Relaxed structures: I-42d ZnSiAs2(100) on Fm-3m BaTe(100)

2 cells of ZnSiAs2(100) on 5 of BaTe(100), with [010] along [01-3]; the film is strained by +1.8% and −0.7% in the plane and −0.4% along its normal. The learned potential PET-MAD placed the film on the substrate, for up to three pairs of terminations. DFT then relaxed up to 6 Å on each side of the interface, with the rest of the substrate held and the rest of the film rigid, and the same atoms of each slab alone.

The interface (64 As, 30 Ba, 32 Si, 30 Te and 32 Zn atoms), relaxed in r2SCAN+rVV10:
188
Lattice="4.9642 9.9285 0 -9.9285 4.9642 0 0 0 56" pbc="T T F"
Te -9.924 4.969 6.773
Te -4.959 4.969 6.773
Te 0.005 4.969 6.773
Te -4.959 9.933 6.773
Te 0.005 9.933 6.773
Ba -2.476 2.485 6.852
Ba -7.44 7.449 6.852
Ba -2.476 7.449 6.852
Ba 2.488 7.449 6.852
Ba -2.476 12.414 6.852
Te -2.478 2.489 10.274
Ba -9.922 4.97 10.253
Ba -4.958 4.97 10.253
Ba 0.006 4.97 10.253
Te -7.443 7.453 10.274
Te -2.478 7.453 10.274
Te 2.486 7.453 10.274
Ba -4.958 9.934 10.253
Ba 0.007 9.934 10.253
Te -2.478 12.417 10.274
Te 0 0 13.775
Ba -2.482 2.482 13.775
Te -4.964 4.964 13.775
Te 0 4.964 13.775
Ba -7.446 7.446 13.775
Ba -2.482 7.446 13.775
Ba 2.482 7.446 13.775
Te -4.964 9.928 13.775
Te 0 9.928 13.775
Ba -2.482 12.411 13.775
Ba 0 0 17.285
Te -2.482 2.482 17.285
Ba -4.964 4.964 17.285
Ba 0 4.964 17.285
Te -7.446 7.446 17.285
Te -2.482 7.446 17.285
Te 2.482 7.446 17.285
Ba -4.964 9.928 17.285
Ba 0 9.928 17.285
Te -2.482 12.411 17.285
Ba -2.474 2.487 20.738
Te -0.023 9.897 20.696
Te -4.951 4.983 20.844
Te -0.016 4.998 20.836
Ba -2.504 7.45 20.77
Ba 2.49 7.44 20.84
Te -4.97 9.897 20.823
Te 4.96 9.924 20.79
Ba -2.5 12.423 20.767
Ba -7.458 7.428 20.878
Te -2.431 2.405 24.079
Ba -0.022 10 24.085
Te -2.59 12.394 24.167
Ba 0.087 4.84 24.347
Ba 4.927 9.894 24.3
Ba -5.022 9.98 24.317
Ba -4.994 4.782 24.381
Te 2.442 7.428 24.384
Te -7.396 7.364 24.463
Te -2.475 7.428 24.636
As -2.894 8.95 26.808
As -4.97 2.781 27.094
As -1.425 4.461 27.163
As 0.751 10.306 27.167
Zn -0.606 2.233 27.845
Si -1.037 9.106 28.328
Zn -4.349 7.825 28.426
Si -3.353 3.826 28.5
Si 0.36 5.44 28.494
Zn 2.688 6.257 28.464
Si 2.759 10.49 28.485
Zn -1.861 12.888 28.651
As -8.003 4.848 29.575
As -4.274 5.739 29.595
As 3.249 8.425 29.557
As -5.589 9.599 29.642
As 0.766 3.426 29.668
As -0.527 7.26 29.71
As -1.923 10.766 29.733
As -2.938 2.147 30.062
Si -6.154 5.245 31.004
Si -4.796 13.901 30.956
Zn -2.433 6.535 31.053
Zn 1.409 7.776 31.091
Si -7.345 8.852 31.074
Si -3.751 10.22 31.074
Zn -0.018 11.436 31.171
Zn -0.971 2.802 31.255
As 1.948 5.77 32.428
As -6.69 7.06 32.415
As -4.262 12.096 32.381
As -0.5 0.753 32.465
As -5.487 3.493 32.469
As -1.76 4.685 32.547
As -3.018 8.433 32.466
As 0.724 9.587 32.558
Si -3.624 4.016 33.859
Si 0.104 5.25 33.861
Zn -8.586 6.491 33.85
Zn -4.869 7.743 33.854
Si -1.142 8.981 33.859
Si 2.586 10.214 33.861
Zn -6.104 11.455 33.85
Zn -2.387 12.707 33.854
As -3.003 2.152 35.181
As 0.754 3.438 35.248
As -4.28 5.829 35.246
As -0.521 7.116 35.181
As 3.236 8.403 35.248
As -1.798 10.793 35.246
As -7.967 4.636 35.317
As -5.485 9.6 35.317
Zn -1.146 2.779 36.639
Si -6.101 5.25 36.645
Zn -2.381 6.491 36.635
Zn 1.336 7.743 36.639
Si -7.347 8.981 36.644
Si -3.619 10.214 36.645
Zn 0.101 11.455 36.635
Si -4.865 13.945 36.644
As -0.556 0.864 38.031
As -5.451 3.438 38.033
As 1.926 5.828 38.031
As -6.726 7.116 37.966
As -2.969 8.403 38.033
As -4.244 12.08 37.966
As -1.762 4.636 38.102
As 0.72 9.6 38.102
Si -3.624 4.016 39.429
Si 0.104 5.25 39.43
Zn -8.586 6.491 39.42
Zn -4.869 7.743 39.423
Si -1.142 8.981 39.429
Si 2.586 10.214 39.43
Zn -6.104 11.455 39.42
Zn -2.387 12.707 39.423
As -3.003 2.152 40.751
As 0.754 3.438 40.818
As -4.28 5.829 40.816
As -0.521 7.116 40.751
As 3.236 8.403 40.818
As -1.798 10.793 40.816
As -7.967 4.636 40.887
As -5.485 9.6 40.887
Zn -1.146 2.779 42.208
Si -6.101 5.25 42.215
Zn -2.381 6.491 42.205
Zn 1.336 7.743 42.208
Si -7.347 8.981 42.214
Si -3.619 10.214 42.215
Zn 0.101 11.455 42.205
Si -4.865 13.945 42.214
As -6.726 7.116 43.536
As -4.244 12.08 43.536
As -0.556 0.864 43.601
As -5.451 3.438 43.603
As 1.926 5.828 43.601
As -2.969 8.403 43.603
As -1.762 4.636 43.672
As 0.72 9.6 43.672
Zn -4.847 7.63 44.898
Zn -2.365 12.594 44.898
Si -3.586 4.04 45.049
Si 0.064 5.303 45.02
Zn -8.623 6.572 44.996
Si -1.104 9.004 45.049
Si 2.546 10.267 45.02
Zn -6.141 11.536 44.996
As -8.037 4.515 46.176
As -5.555 9.479 46.176
As 0.773 3.563 46.437
As -4.361 5.806 46.446
As 3.255 8.527 46.437
As -1.879 10.77 46.446
As -3.044 2.173 46.464
As -0.562 7.137 46.464
Zn -2.906 7.52 47.473
Zn -0.424 12.485 47.473
Zn -0.817 2.211 47.603
Si -6.239 4.88 47.62
Zn 1.665 7.175 47.603
Si -3.757 9.844 47.62
Si -7.184 8.835 47.757
Si -4.702 13.799 47.757
As -7.151 6.649 49.087
As -4.669 11.614 49.087
As 0.352 0.83 49.233
As 2.834 5.795 49.233

The strained slab of I-42d ZnSiAs2(100) alone (64 As, 32 Si and 32 Zn atoms), relaxed in r2SCAN+rVV10:
128
Lattice="4.9642 9.9285 0 -9.9285 4.9642 0 0 0 35.84" pbc="T T F"
As -4.87 2.733 6.742
As -2.388 7.698 6.742
As -1.642 5.264 6.904
As 0.84 10.227 6.903
Si -3.404 3.959 8.236
Si -0.922 8.923 8.236
Si 0.335 5.561 8.357
Zn -4.199 7.82 8.354
Si 2.816 10.525 8.357
Zn -1.717 12.784 8.354
Zn 0.203 1.326 8.471
Zn 2.686 6.29 8.471
As 0.708 3.496 9.513
As -8.011 4.641 9.465
As -4.338 5.733 9.52
As 3.19 8.461 9.513
As -5.528 9.606 9.465
As -1.856 10.697 9.519
As -2.916 2.27 9.803
As -0.434 7.234 9.802
Si -6.174 5.256 10.908
Zn -2.455 6.507 10.944
Si -7.331 8.875 10.879
Si -3.692 10.22 10.908
Zn 0.027 11.472 10.944
Si -4.849 13.839 10.879
Zn -1.01 2.814 11.121
Zn 1.472 7.778 11.121
As -0.499 0.764 12.335
As -5.496 3.473 12.337
As 1.983 5.728 12.335
As -6.722 7.091 12.268
As -3.014 8.437 12.337
As -4.24 12.055 12.268
As -1.759 4.683 12.44
As 0.723 9.647 12.44
Si -3.621 4.021 13.739
Si 0.107 5.255 13.741
Zn -8.583 6.496 13.731
Zn -4.866 7.748 13.734
Si -1.139 8.986 13.739
Si 2.589 10.219 13.741
Zn -6.101 11.46 13.731
Zn -2.384 12.712 13.734
As -3 2.157 15.061
As 0.757 3.443 15.129
As -4.277 5.833 15.126
As -0.518 7.121 15.061
As 3.239 8.407 15.129
As -1.795 10.798 15.126
As -7.964 4.641 15.197
As -5.482 9.605 15.197
Zn -1.143 2.783 16.519
Si -6.098 5.255 16.526
Zn -2.378 6.496 16.515
Zn 1.339 7.748 16.519
Si -7.345 8.986 16.524
Si -3.616 10.219 16.526
Zn 0.104 11.46 16.515
Si -4.862 13.95 16.524
As -6.723 7.121 17.846
As -4.241 12.085 17.846
As -0.553 0.869 17.911
As -5.448 3.443 17.913
As 1.929 5.833 17.911
As -2.966 8.407 17.913
As -1.759 4.641 17.982
As 0.723 9.605 17.982
Si -3.621 4.021 19.309
Si 0.107 5.255 19.311
Zn -8.583 6.496 19.3
Zn -4.866 7.748 19.304
Si -1.139 8.986 19.309
Si 2.589 10.219 19.311
Zn -6.101 11.46 19.3
Zn -2.384 12.712 19.304
As -3 2.157 20.631
As -0.518 7.121 20.631
As 0.757 3.443 20.698
As -4.277 5.833 20.696
As 3.239 8.407 20.698
As -1.795 10.798 20.696
As -7.964 4.641 20.767
As -5.482 9.605 20.767
Zn -1.143 2.783 22.089
Si -6.098 5.255 22.096
Zn -2.378 6.496 22.085
Zn 1.339 7.748 22.089
Si -7.345 8.986 22.094
Si -3.616 10.219 22.096
Zn 0.104 11.46 22.085
Si -4.862 13.95 22.094
As -6.723 7.121 23.416
As -4.241 12.085 23.416
As -0.553 0.869 23.481
As -5.448 3.443 23.483
As 1.929 5.833 23.481
As -2.966 8.407 23.483
As -1.759 4.641 23.552
As 0.723 9.605 23.552
Zn -4.844 7.634 24.778
Zn -2.362 12.598 24.778
Si -3.583 4.045 24.93
Si 0.067 5.308 24.9
Zn -8.62 6.577 24.877
Si -1.101 9.009 24.93
Si 2.549 10.272 24.9
Zn -6.138 11.541 24.877
As -8.034 4.52 26.056
As -5.552 9.484 26.056
As -3.041 2.178 26.344
As 0.776 3.568 26.317
As -4.358 5.811 26.326
As -0.559 7.142 26.344
As 3.258 8.532 26.317
As -1.876 10.775 26.326
Zn -2.904 7.525 27.353
Zn -0.421 12.489 27.353
Zn -0.814 2.215 27.483
Si -6.236 4.885 27.5
Zn 1.668 7.18 27.483
Si -3.754 9.849 27.5
Si -7.181 8.839 27.638
Si -4.699 13.804 27.638
As -7.148 6.654 28.967
As -4.666 11.618 28.967
As 0.354 0.835 29.113
As 2.837 5.799 29.113
